Relaxed structures: I41/amd Sn(110) on P6/mmm HfB2(10-11)

4 cells of Sn(110) on 4 of HfB2(10-11), with [1-1-3] along [01-1-1]; the film is strained by +4.7% and +0.4% in the plane and −1.4% along its normal. The learned potential PET-MAD placed the film on the substrate, for up to three pairs of terminations. DFT then relaxed up to 6 Å on each side of the interface, with the rest of the substrate held and the rest of the film rigid, and the same atoms of each slab alone.

The interface (B48Hf24Sn24), relaxed in r2SCAN+rVV10:
96
Lattice="-4.6992 4.4089 0 -7.8319 -4.4089 0 0 0 38.4" pbc="T T F"
B -7.83 -2.134 7.566
B -4.697 -2.134 7.566
B -6.264 2.275 7.566
B -3.131 2.275 7.566
Hf -10.964 0.425 7.823
Hf -7.831 0.425 7.823
Hf -4.698 0.425 7.823
Hf -1.565 0.425 7.823
B -9.396 -1.507 8.046
B -6.264 -1.507 8.046
B -3.131 -1.507 8.046
B -4.697 2.902 8.046
B -9.398 -0.364 9.576
B -6.266 -0.364 9.576
B -3.133 -0.364 9.576
B -4.699 4.045 9.576
Hf -7.832 -2.281 9.962
Hf -4.7 -2.281 9.962
Hf -6.266 2.128 9.962
Hf -3.133 2.128 9.962
B -10.965 0.213 10.261
B -7.833 0.213 10.261
B -4.7 0.213 10.261
B -1.567 0.213 10.261
B -6.265 -3.082 11.712
B -7.831 1.327 11.712
B -4.699 1.327 11.712
B -1.566 1.327 11.712
Hf -9.398 -0.593 12.063
Hf -6.266 -0.593 12.063
Hf -3.133 -0.593 12.063
Hf -4.699 3.816 12.063
B -7.832 -2.526 12.412
B -4.699 -2.526 12.412
B -6.266 1.883 12.412
B -3.133 1.883 12.412
B -10.965 -1.413 13.837
B -7.832 -1.413 13.837
B -4.699 -1.413 13.837
B -6.265 2.996 13.837
Hf -6.261 -3.338 14.196
Hf -7.828 1.073 14.2
Hf -4.697 1.068 14.196
Hf -1.564 1.065 14.191
B -6.26 -0.85 14.546
B -3.131 -0.852 14.546
B -9.395 -0.849 14.542
B -4.696 3.557 14.543
B -7.825 -4.155 15.997
B -9.396 0.266 15.99
B -6.261 0.263 16.004
B -3.13 0.252 15.999
Hf -7.823 -1.659 16.314
Hf -4.698 -1.658 16.346
Hf -3.129 2.745 16.314
Hf -6.256 2.751 16.334
B -10.957 0.829 16.699
B -7.829 0.836 16.696
B -4.693 0.828 16.71
B -1.551 0.817 16.676
B -9.388 -2.451 18.035
B -6.27 -2.448 18.167
B -7.826 1.939 18.186
B -4.68 1.955 18.186
Hf -7.803 -4.369 18.481
Hf -9.394 0.005 18.454
Hf -6.275 0.043 18.466
Hf -3.113 0.05 18.474
B -7.834 -1.874 18.732
B -6.251 2.503 18.741
B -3.104 2.522 18.737
B -4.695 -1.935 18.786
Sn -9.339 -2.424 20.555
Sn -4.731 -0.533 20.924
Sn -6.241 3.272 20.967
Sn -9.986 0.989 21.146
Sn -7.244 0.755 22.413
Sn -3.629 3.038 22.76
Sn -7.266 -2.205 23.017
Sn -3.376 -0.028 23.448
Sn -0.787 0.178 24.799
Sn -5.542 1.483 24.847
Sn -4.966 -2.129 24.93
Sn -9.359 -0.805 24.947
Sn -7.022 -0.82 26.97
Sn -11.329 0.282 26.97
Sn -3.106 1.384 26.97
Sn -7.413 2.486 26.97
Sn -8.845 -2.457 29.073
Sn -4.929 -0.253 29.073
Sn -9.236 0.849 29.073
Sn -5.32 3.054 29.073
Sn -6.565 -2.277 30.948
Sn -10.873 -1.175 30.948
Sn -2.649 -0.072 30.948
Sn -6.957 1.03 30.948

The strained slab of I41/amd Sn(110) alone (Sn24), relaxed in r2SCAN+rVV10:
24
Lattice="-4.6992 4.4089 0 -7.8319 -4.4089 0 0 0 23.04" pbc="T T F"
Sn -9.413 -2.7 6.589
Sn -5.498 -0.495 6.59
Sn -9.807 0.611 6.593
Sn -5.89 2.817 6.592
Sn -7.102 -2.387 8.425
Sn -3.186 -0.183 8.425
Sn -7.49 0.918 8.423
Sn -3.574 3.121 8.423
Sn -4.855 -2.049 10.533
Sn -9.163 -0.942 10.534
Sn -0.939 0.156 10.533
Sn -5.248 1.263 10.534
Sn -6.888 -0.72 12.524
Sn -11.196 0.382 12.524
Sn -2.973 1.484 12.524
Sn -7.28 2.586 12.524
Sn -8.711 -2.357 14.627
Sn -4.795 -0.153 14.627
Sn -9.103 0.949 14.627
Sn -5.187 3.154 14.627
Sn -6.432 -2.177 16.502
Sn -10.739 -1.074 16.502
Sn -2.516 0.028 16.502
Sn -6.823 1.13 16.502
